Relaxed structures: I4/mmm In(001) on C2/c Cu6Sn5(001)

11 cells of In(001) on 3 of Cu6Sn5(001), with [210] along [010]; the film is strained by +2.1% and −3.3% in the plane and +1.5% along its normal. The learned potential PET-MAD placed the film on the substrate, for up to three pairs of terminations. DFT then relaxed up to 6 Å on each side of the interface, with the rest of the substrate held and the rest of the film rigid, and the same atoms of each slab alone.

The interface (Cu54In55Sn45), relaxed in r2SCAN+rVV10:
154
Lattice="-3.9916 6.0363 0 -11.6969 -12.0727 0 0 0 38.4" pbc="T T F"
Sn -10.109 -8.274 6.77
Sn -7.541 -2.237 6.77
Sn -4.973 3.799 6.77
Sn -13.454 -7.502 7.14
Sn -10.885 -1.466 7.14
Sn -4.325 -1.466 7.14
Cu -13.841 -4.793 7.229
Cu -7.281 -4.793 7.229
Cu -4.713 1.244 7.229
Cu -9.233 -6.107 8.029
Cu -6.665 -0.07 8.029
Cu -0.105 -0.07 8.029
Sn -11.427 -4.508 8.15
Sn -4.867 -4.508 8.15
Sn -2.298 1.528 8.15
Cu -11.3 -7.199 8.961
Cu -8.731 -1.163 8.961
Cu -2.171 -1.163 8.961
Sn -11.024 -9.857 9.373
Cu -13.506 -5.998 9.415
Cu -6.946 -5.998 9.415
Sn -8.456 -3.82 9.373
Cu -4.378 0.039 9.415
Sn -5.888 2.216 9.373
Cu -13.267 -8.515 9.816
Cu -10.699 -2.478 9.816
Cu -4.139 -2.478 9.816
Sn -9.057 -7.382 10.387
Sn -6.489 -1.346 10.387
Sn -3.92 4.69 10.387
Cu -12.562 -3.97 10.694
Cu -6.002 -3.97 10.694
Cu -3.434 2.066 10.694
Sn -12.082 -6.559 11.508
Sn -9.513 -0.523 11.508
Sn -2.953 -0.523 11.508
Cu -14.464 -5.226 11.758
Cu -7.904 -5.226 11.758
Cu -5.335 0.81 11.758
Sn -12.843 -9.896 12.046
Sn -10.274 -3.86 12.046
Sn -7.706 2.177 12.046
Cu -9.788 -6.505 12.815
Cu -7.219 -0.469 12.815
Cu -0.659 -0.469 12.815
Sn -9.315 -9.151 13.142
Sn -6.747 -3.115 13.142
Sn -4.178 2.922 13.142
Cu -11.692 -7.945 13.732
Cu -9.123 -1.909 13.732
Cu -2.563 -1.909 13.732
Cu -11.427 -10.485 14.187
Sn -13.978 -6.627 14.187
Sn -7.418 -6.627 14.187
Cu -8.858 -4.449 14.187
Sn -4.849 -0.59 14.187
Cu -6.29 1.588 14.187
Cu -11.091 -3.21 14.642
Cu -4.531 -3.21 14.642
Cu -1.963 2.826 14.642
Sn -10.917 -5.852 15.228
Sn -8.358 0.182 15.219
Sn -1.795 0.187 15.219
Cu -13.164 -4.388 15.532
Cu -4.036 1.649 15.543
Cu -6.603 -4.396 15.553
Sn -11.406 -8.971 16.323
Sn -8.841 -2.952 16.342
Sn -6.28 3.083 16.35
Cu -15.076 -5.623 16.582
Cu -8.511 -5.634 16.603
Cu -5.947 0.404 16.582
Sn -8.219 -8.33 16.869
Sn -5.653 -2.293 16.869
Sn -3.102 3.746 16.858
Cu -7.872 -0.827 17.648
Cu -1.321 -0.812 17.646
Cu -10.429 -6.866 17.669
Sn -12.673 -5.421 17.954
Sn -6.093 -5.421 17.998
Sn -3.554 0.65 17.988
Cu -12.52 -8.027 18.545
Cu -9.96 -2.014 18.573
Cu -3.383 -1.984 18.565
Cu -14.768 -6.794 18.939
Sn -12.211 -10.614 18.999
Cu -8.188 -6.813 18.993
Cu -5.635 -0.748 18.965
Sn -7.085 1.429 19.025
Sn -9.641 -4.623 19.067
Cu -11.92 -3.341 19.435
Cu -5.343 -3.283 19.449
Cu -2.826 2.784 19.431
Sn -10.243 -8.221 20.072
Sn -7.689 -2.145 20.052
Sn -5.181 4.05 20.193
Cu -13.852 -4.814 20.295
Cu -7.242 -4.783 20.284
Cu -4.739 1.347 20.292
In -13.293 -7.434 21.142
In -10.86 -1.44 21.245
In -4.147 -1.182 21.153
In -11.704 -4.668 21.831
In -2.607 1.722 21.892
In -11.706 -11.837 22.027
In -5.327 -4.088 22.039
In -8.762 -5.104 22.354
In -6.103 1.996 22.431
In -7.991 -0.775 22.575
In -10.807 -8.046 22.921
In -10.141 -2.878 24.019
In -3.976 -1.886 24.081
In -13.5 -7.114 24.273
In -4.889 4.382 24.45
In -6.441 -5.893 24.476
In -12.3 -10.258 24.639
In -13.013 -4.027 24.582
In -6.915 -2.782 24.601
In -3.784 1.254 24.648
In -9.526 -6.348 24.996
In -7.043 0.848 24.994
In -10.825 -8.185 27.147
In -7.61 -7.636 27.147
In -14.429 -5.441 27.147
In -11.214 -4.892 27.147
In -7.998 -4.344 27.147
In -4.783 -3.795 27.147
In -8.386 -1.051 27.147
In -5.171 -0.502 27.147
In -1.956 0.046 27.147
In -5.559 2.79 27.147
In -2.344 3.339 27.147
In -12.233 -10.106 29.503
In -12.621 -6.814 29.503
In -9.405 -6.265 29.503
In -6.19 -5.716 29.503
In -13.009 -3.521 29.503
In -9.794 -2.972 29.503
In -6.578 -2.424 29.503
In -3.363 -1.875 29.503
In -6.966 0.869 29.503
In -3.751 1.418 29.503
In -4.139 4.71 29.503
In -10.821 -8.185 31.884
In -7.606 -7.636 31.884
In -14.425 -5.441 31.884
In -11.209 -4.892 31.884
In -7.994 -4.343 31.884
In -4.779 -3.795 31.884
In -8.382 -1.051 31.884
In -5.167 -0.502 31.884
In -1.951 0.047 31.884
In -5.555 2.791 31.884
In -2.339 3.339 31.884

The strained slab of I4/mmm In(001) alone (In55), relaxed in r2SCAN+rVV10:
55
Lattice="-3.9916 6.0363 0 -11.6969 -12.0727 0 0 0 23.04" pbc="T T F"
In -10.999 -8.298 6.67
In -7.783 -7.751 6.669
In -14.6 -5.556 6.67
In -11.386 -5.006 6.669
In -8.169 -4.459 6.669
In -4.953 -3.91 6.672
In -8.559 -1.166 6.67
In -5.343 -0.618 6.673
In -2.128 -0.065 6.672
In -5.731 2.675 6.672
In -2.517 3.225 6.672
In -12.409 -10.218 9.07
In -12.802 -6.926 9.071
In -9.587 -6.378 9.069
In -6.372 -5.833 9.069
In -13.188 -3.633 9.069
In -9.974 -3.088 9.068
In -6.759 -2.541 9.069
In -3.543 -1.99 9.071
In -7.147 0.752 9.071
In -3.931 1.304 9.072
In -4.321 4.598 9.07
In -10.992 -8.287 11.525
In -7.776 -7.738 11.525
In -14.595 -5.543 11.525
In -11.38 -4.994 11.525
In -8.165 -4.446 11.525
In -4.949 -3.897 11.525
In -8.553 -1.153 11.525
In -5.337 -0.604 11.525
In -2.122 -0.056 11.525
In -5.726 2.688 11.525
In -2.51 3.237 11.525
In -12.399 -10.208 13.88
In -12.787 -6.916 13.88
In -9.572 -6.367 13.88
In -6.356 -5.818 13.88
In -13.175 -3.623 13.88
In -9.96 -3.074 13.88
In -6.745 -2.526 13.88
In -3.529 -1.977 13.88
In -7.133 0.767 13.88
In -3.917 1.316 13.88
In -4.305 4.608 13.88
In -10.987 -8.287 16.262
In -7.772 -7.738 16.262
In -14.591 -5.543 16.262
In -11.375 -4.994 16.262
In -8.16 -4.445 16.262
In -4.945 -3.897 16.262
In -8.548 -1.153 16.262
In -5.333 -0.604 16.262
In -2.117 -0.055 16.262
In -5.721 2.689 16.262
In -2.506 3.237 16.262

The interface (Cu54In55Sn45), relaxed in r2SCAN+rVV10:
154
Lattice="-3.9916 6.0363 0 -11.6969 -12.0727 0 0 0 38.4" pbc="T T F"
Sn -11.291 -4.771 6.741
Sn -4.731 -4.771 6.741
Sn -2.163 1.266 6.741
Cu -11.368 -7.269 7.366
Cu -8.8 -1.233 7.366
Cu -2.24 -1.233 7.366
Sn -10.939 -9.843 7.586
Sn -8.371 -3.807 7.586
Sn -5.802 2.23 7.586
Cu -13.493 -5.968 7.691
Cu -6.933 -5.968 7.691
Cu -4.365 0.068 7.691
Cu -13.319 -8.531 8.051
Cu -10.751 -2.495 8.051
Cu -4.191 -2.495 8.051
Sn -9.063 -7.261 8.47
Sn -6.494 -1.225 8.47
Sn -3.926 4.812 8.47
Cu -12.586 -3.913 9.015
Cu -6.026 -3.913 9.015
Cu -3.457 2.123 9.015
Sn -12.131 -6.53 9.823
Sn -9.562 -0.494 9.823
Sn -3.002 -0.494 9.823
Cu -14.484 -5.193 10.044
Cu -7.924 -5.193 10.044
Cu -5.356 0.843 10.044
Sn -12.812 -9.913 10.257
Sn -10.244 -3.877 10.257
Sn -7.675 2.159 10.257
Cu -9.79 -6.514 11.042
Cu -7.221 -0.478 11.042
Cu -0.661 -0.478 11.042
Sn -9.319 -9.104 11.392
Sn -6.751 -3.068 11.392
Sn -4.183 2.969 11.392
Cu -11.692 -7.945 11.982
Cu -9.123 -1.909 11.982
Cu -2.563 -1.909 11.982
Cu -11.427 -10.485 12.437
Sn -13.978 -6.627 12.437
Sn -7.418 -6.627 12.437
Cu -8.858 -4.449 12.437
Sn -4.849 -0.59 12.437
Cu -6.29 1.588 12.437
Cu -11.091 -3.21 12.893
Cu -4.531 -3.21 12.893
Cu -1.963 2.826 12.893
Sn -10.912 -5.869 13.482
Sn -8.344 0.167 13.482
Sn -1.784 0.167 13.482
Cu -13.162 -4.398 13.809
Cu -6.602 -4.398 13.809
Cu -4.033 1.638 13.809
Sn -11.414 -8.951 14.578
Sn -8.845 -2.915 14.578
Sn -6.277 3.122 14.578
Cu -15.076 -5.631 14.866
Cu -8.516 -5.631 14.866
Cu -5.948 0.405 14.866
Sn -8.209 -8.339 15.135
Sn -5.626 -2.306 15.145
Sn -3.071 3.72 15.141
Cu -10.441 -6.857 15.909
Cu -7.856 -0.834 15.914
Cu -1.313 -0.817 15.915
Sn -12.66 -5.413 16.251
Sn -6.091 -5.413 16.25
Sn -3.543 0.62 16.257
Cu -12.518 -8.047 16.806
Cu -9.932 -2.013 16.823
Cu -3.374 -2.017 16.835
Cu -14.754 -6.796 17.215
Cu -8.184 -6.81 17.235
Sn -7.054 1.411 17.242
Sn -12.197 -10.635 17.288
Sn -9.622 -4.619 17.254
Cu -5.6 -0.791 17.271
Cu -11.896 -3.296 17.721
Cu -2.786 2.728 17.746
Cu -5.322 -3.327 17.767
Sn -10.292 -8.174 18.319
Sn -7.722 -2.148 18.335
Sn -5.136 3.93 18.341
Cu -7.216 -4.756 18.603
Cu -13.759 -4.734 18.612
Cu -4.682 1.294 18.621
Sn -13.391 -7.354 19.391
Sn -10.785 -1.317 19.416
Sn -4.254 -1.39 19.493
Cu -11.725 -11.986 19.581
Cu -9.154 -6.039 19.581
Cu -6.616 -0.006 19.58
Sn -11.404 -4.626 19.992
Sn -2.366 1.398 20.039
Sn -4.93 -4.587 20.15
Cu -11.117 -7.29 20.678
Cu -8.498 -1.253 20.699
Cu -1.943 -1.15 20.691
In -5.86 2.181 20.939
In -10.458 -9.95 21.119
In -7.964 -4.137 21.156
In -6.171 -1.701 21.961
In -3.67 5.275 22.1
In -8.955 -7.015 22.174
In -13.072 -8.838 22.254
In -10.324 -2.647 22.274
In -3.971 0.484 22.583
In -12.156 -5.733 22.678
In -8.668 0.203 22.949
In -2.358 -1.977 23.242
In -4.821 -3.173 24.393
In -9.738 -4.995 24.538
In -12.643 -3.223 24.486
In -1.536 0.967 24.503
In -7.912 -2.485 24.656
In -4.001 3.008 24.699
In -11.458 -7.992 24.777
In -6.928 -6.555 24.772
In -14.255 -6.05 24.849
In -6.173 0.435 24.783
In -10.86 -9.993 27.096
In -13.738 -8.347 27.096
In -9.096 -7.249 27.096
In -11.974 -5.603 27.096
In -7.332 -4.505 27.096
In -10.21 -2.859 27.096
In -5.569 -1.761 27.096
In -0.927 -0.664 27.096
In -8.446 -0.115 27.096
In -3.805 0.982 27.096
In -6.683 2.629 27.096
In -11.419 -7.804 29.452
In -6.777 -6.706 29.452
In -14.297 -6.158 29.452
In -9.655 -5.06 29.452
In -5.013 -3.963 29.452
In -12.533 -3.414 29.452
In -7.891 -2.316 29.452
In -3.25 -1.219 29.452
In -6.127 0.427 29.452
In -1.486 1.525 29.452
In -4.364 3.171 29.452
In -10.862 -9.997 31.833
In -13.74 -8.351 31.833
In -9.098 -7.253 31.833
In -11.976 -5.607 31.833
In -7.335 -4.509 31.833
In -10.212 -2.863 31.833
In -5.571 -1.765 31.833
In -0.929 -0.668 31.833
In -8.448 -0.119 31.833
In -3.807 0.978 31.833
In -6.685 2.625 31.833

The interface (Cu54In55Sn45), relaxed in r2SCAN+rVV10:
154
Lattice="-3.9916 6.0363 0 -11.6969 -12.0727 0 0 0 38.4" pbc="T T F"
Cu -9.274 -5.89 6.812
Sn -11.519 -4.595 6.753
Sn -4.959 -4.596 6.753
Cu -6.705 0.147 6.812
Cu -0.145 0.147 6.812
Sn -2.39 1.441 6.753
Cu -11.294 -7.148 7.518
Cu -8.726 -1.112 7.518
Cu -2.166 -1.112 7.518
Sn -10.89 -9.738 7.777
Cu -13.524 -5.982 7.84
Cu -6.964 -5.982 7.84
Sn -8.322 -3.702 7.777
Cu -4.395 0.054 7.84
Sn -5.754 2.334 7.777
Cu -13.242 -8.531 8.226
Cu -10.674 -2.495 8.226
Cu -4.114 -2.495 8.226
Sn -9 -7.396 8.857
Sn -6.431 -1.36 8.857
Sn -3.863 4.676 8.857
Cu -12.546 -3.967 9.213
Cu -5.985 -3.967 9.213
Cu -3.417 2.069 9.213
Sn -12.134 -6.554 9.984
Sn -9.566 -0.517 9.984
Sn -3.006 -0.517 9.984
Cu -14.485 -5.2 10.232
Cu -7.925 -5.2 10.232
Cu -5.357 0.836 10.232
Sn -12.794 -9.907 10.464
Sn -10.225 -3.871 10.464
Sn -7.657 2.166 10.464
Cu -9.8 -6.515 11.273
Cu -7.231 -0.478 11.273
Cu -0.671 -0.478 11.273
Sn -9.315 -9.151 11.601
Sn -6.747 -3.115 11.601
Sn -4.178 2.922 11.601
Cu -11.692 -7.945 12.191
Cu -9.123 -1.909 12.191
Cu -2.563 -1.909 12.191
Cu -11.427 -10.485 12.646
Sn -13.978 -6.627 12.646
Sn -7.418 -6.627 12.646
Cu -8.858 -4.449 12.646
Sn -4.849 -0.59 12.646
Cu -6.29 1.588 12.646
Cu -11.091 -3.21 13.102
Cu -4.531 -3.21 13.102
Cu -1.963 2.826 13.102
Sn -10.912 -5.869 13.691
Sn -8.344 0.167 13.691
Sn -1.784 0.167 13.691
Cu -13.162 -4.398 14.018
Cu -6.602 -4.398 14.018
Cu -4.033 1.638 14.018
Sn -11.414 -8.951 14.787
Sn -8.845 -2.915 14.787
Sn -6.277 3.122 14.787
Cu -15.075 -5.64 15.039
Cu -8.517 -5.635 15.042
Cu -5.952 0.403 15.053
Sn -5.648 -2.293 15.345
Sn -3.078 3.731 15.341
Sn -8.208 -8.337 15.351
Cu -10.434 -6.863 16.126
Cu -7.864 -0.833 16.136
Cu -1.306 -0.833 16.124
Sn -12.668 -5.413 16.449
Sn -6.117 -5.424 16.445
Sn -3.544 0.609 16.447
Cu -12.505 -8.043 17.034
Cu -3.376 -2.005 17.046
Cu -9.925 -2.003 17.072
Sn -12.215 -10.641 17.408
Cu -14.762 -6.813 17.434
Sn -9.641 -4.602 17.422
Sn -7.069 1.43 17.437
Cu -8.198 -6.809 17.452
Cu -5.631 -0.768 17.472
Cu -11.918 -3.281 17.934
Cu -5.383 -3.3 17.876
Cu -2.801 2.74 17.912
Sn -10.323 -8.155 18.642
Sn -5.178 3.915 18.641
Sn -7.738 -2.108 18.665
Cu -13.766 -4.713 18.805
Cu -7.232 -4.7 18.834
Cu -4.649 1.293 18.809
Sn -13.271 -7.301 19.589
Sn -10.703 -1.225 19.618
Cu -11.728 -12.022 19.661
Cu -9.19 -6.007 19.669
Sn -4.242 -1.45 19.655
Cu -6.588 0.058 19.752
Sn -11.436 -4.704 20.226
Sn -4.876 -4.653 20.165
Sn -2.348 1.195 20.154
In -10.701 -10.182 21.32
In -8.081 -4.349 21.425
In -5.527 1.897 21.391
In -9.769 -7.299 21.91
In -7.557 -1.162 21.867
In -4.536 4.76 21.879
In -13.437 -8.827 22.212
In -10.38 -2.497 22.256
In -3.631 -0.562 22.482
In -12.578 -5.779 22.836
In -5.454 -3.402 22.8
In -7.399 -6.072 23.949
In -11.247 -9.387 24.344
In -6.624 3.032 24.298
In -12.195 -3.189 24.525
In -8.466 0.39 24.541
In -3.87 1.818 24.492
In -5.801 -0.95 24.606
In -1.351 0.081 24.601
In -14.356 -7.313 24.742
In -8.422 -3.134 24.723
In -10.359 -6.159 24.871
In -11.5 -10.954 27.167
In -9.736 -8.21 27.167
In -12.614 -6.564 27.167
In -7.972 -5.466 27.167
In -10.85 -3.82 27.167
In -6.208 -2.723 27.167
In -9.086 -1.076 27.167
In -4.444 0.021 27.167
In -7.322 1.668 27.167
In -2.681 2.765 27.167
In -5.558 4.411 27.167
In -12.059 -8.765 29.523
In -14.936 -7.119 29.523
In -10.295 -6.021 29.523
In -5.653 -4.924 29.523
In -13.172 -4.375 29.523
In -8.531 -3.277 29.523
In -3.889 -2.18 29.523
In -11.409 -1.631 29.523
In -6.767 -0.534 29.523
In -2.126 0.564 29.523
In -5.003 2.21 29.523
In -11.502 -10.958 31.904
In -9.738 -8.214 31.904
In -12.616 -6.568 31.904
In -7.974 -5.47 31.904
In -10.852 -3.824 31.904
In -6.21 -2.727 31.904
In -9.088 -1.08 31.904
In -4.447 0.017 31.904
In -7.324 1.664 31.904
In -2.683 2.761 31.904
In -5.56 4.407 31.904
